Relaxed structures: Rb3TaSe2Po2

In Rb3TaSe2Po2, a fraction x of the Se atoms was replaced by Te. Every composition used one cell of 8 atoms with 2 of these sites, and the atoms and the lattice relaxed.

Rb3TaSe2Po2 (Fmm2), relaxed in r2SCAN (our DFT code):
{"group": "Fmm2", "cell": {"a": 11.529, "b": 12.946, "c": 9.001}, "sites": [["Po", "8c", 0, 0.1755, 0.3501], ["Rb", "4a", 0, 0, 0.9976], ["Rb", "8b", 0.25, 0.25, 0.0997], ["Se", "8d", 0.1677, 0, 0.674], ["Ta", "4a", 0, 0, 0.5204]]}

Rb3TaSe2Po2 (Fmm2), relaxed in rev-vdW-DF2 (VASP):
{"group": "Fmm2", "cell": {"a": 11.364, "b": 12.819, "c": 8.883}, "sites": [["Po", "8c", 0, 0.1779, 0.348], ["Rb", "4a", 0, 0, 0.9989], ["Rb", "8b", 0.25, 0.25, 0.0977], ["Se", "8d", 0.1714, 0, 0.6773], ["Ta", "4a", 0, 0, 0.5208]]}

Rb3TaSe2Po2 (Fmm2), relaxed in r2SCAN+D3(BJ)-ATM (our DFT code):
{"group": "Fmm2", "cell": {"a": 11.405, "b": 12.834, "c": 8.907}, "sites": [["Po", "8c", 0, 0.1767, 0.3489], ["Rb", "4a", 0, 0, 0.9985], ["Rb", "8b", 0.25, 0.25, 0.0986], ["Se", "8d", 0.1695, 0, 0.6757], ["Ta", "4a", 0, 0, 0.5207]]}

Rb3TaSe2Po2 (Fmm2), relaxed in WC (SIESTA):
{"group": "Fmm2", "cell": {"a": 11.42, "b": 12.662, "c": 8.771}, "sites": [["Po", "8c", 0, 0.1792, 0.347], ["Rb", "4a", 0, 0, 0.0017], ["Rb", "8b", 0.25, 0.25, 0.0942], ["Se", "8d", 0.1692, 0, 0.6798], ["Ta", "4a", 0, 0, 0.5218]]}

Rb3TaTeSePo2 (Cm), relaxed in PBEsol (our DFT code):
{"group": "Cm", "cell": {"a": 8.817, "b": 12.913, "c": 7.277, "beta": 126.95}, "sites": [["Po", "4b", 0.1533, 0.3248, 0.0013], ["Rb", "2a", 0.4736, 0.5, 0.9618], ["Rb", "4b", 0.161, 0.2385, 0.4957], ["Se", "2a", 0.1634, 0, 0.6742], ["Ta", "2a", 0.483, 0, 0.0046], ["Te", "2a", 0.4858, 0, 0.3654]]}

Rb3TaTeSePo2 (Cm), relaxed in rev-vdW-DF2 (VASP):
{"group": "Cm", "cell": {"a": 8.834, "b": 12.894, "c": 7.334, "beta": 126.92}, "sites": [["Po", "4b", 0.154, 0.3232, 0.0022], ["Rb", "2a", 0.4717, 0.5, 0.9623], ["Rb", "4b", 0.1644, 0.2387, 0.4956], ["Se", "2a", 0.1604, 0, 0.6732], ["Ta", "2a", 0.4818, 0, 0.0043], ["Te", "2a", 0.4838, 0, 0.3647]]}

Rb3TaTeSePo2 (Cm), relaxed in r2SCAN+D3(BJ)-ATM (our DFT code):
{"group": "Cm", "cell": {"a": 8.86, "b": 12.914, "c": 7.369, "beta": 126.85}, "sites": [["Po", "4b", 0.1504, 0.3246, 0.9972], ["Rb", "2a", 0.0108, 0, 0.0402], ["Rb", "4b", 0.1684, 0.262, 0.5048], ["Se", "2a", 0.4858, 0, 0.3222], ["Ta", "2a", 0.4772, 0, 0.9952], ["Te", "2a", 0.123, 0, 0.6385]]}

Rb3TaTeSePo2 (Cm), relaxed in WC (SIESTA):
{"group": "Cm", "cell": {"a": 8.747, "b": 12.756, "c": 7.287, "beta": 126.51}, "sites": [["Po", "4b", 0.3454, 0.1777, 0.9979], ["Rb", "2a", 0.0317, 0, 0.0419], ["Rb", "4b", 0.334, 0.2621, 0.5054], ["Se", "2a", 0.3377, 0.5, 0.3231], ["Ta", "2a", 0.0179, 0.5, 0.9933], ["Te", "2a", 0.0193, 0.5, 0.6349]]}

Rb3TaTe2Po2 (Fmm2), relaxed in PBEsol (our DFT code):
{"group": "Fmm2", "cell": {"a": 11.354, "b": 13.499, "c": 8.955}, "sites": [["Po", "8c", 0, 0.168, 0.3469], ["Rb", "4a", 0, 0, 0.012], ["Rb", "8b", 0.25, 0.25, 0.0877], ["Ta", "4a", 0, 0, 0.514], ["Te", "8d", 0.1846, 0, 0.6852]]}

Rb3TaTe2Po2 (Fmm2), relaxed in r2SCAN+D3(BJ)-ATM (our DFT code):
{"group": "Fmm2", "cell": {"a": 11.622, "b": 13.404, "c": 8.986}, "sites": [["Po", "8c", 0, 0.1697, 0.3482], ["Rb", "4a", 0, 0, 0.0154], ["Rb", "8b", 0.25, 0.25, 0.0824], ["Ta", "4a", 0, 0, 0.5156], ["Te", "8d", 0.1809, 0, 0.6868]]}

Rb3TaTe2Po2 (Fmm2), relaxed in WC (SIESTA):
{"group": "Fmm2", "cell": {"a": 11.32, "b": 13.447, "c": 8.904}, "sites": [["Po", "8c", 0, 0.1691, 0.346], ["Rb", "4a", 0, 0, 0.0132], ["Rb", "8b", 0.25, 0.25, 0.0852], ["Ta", "4a", 0, 0, 0.515], ["Te", "8d", 0.1857, 0, 0.6876]]}
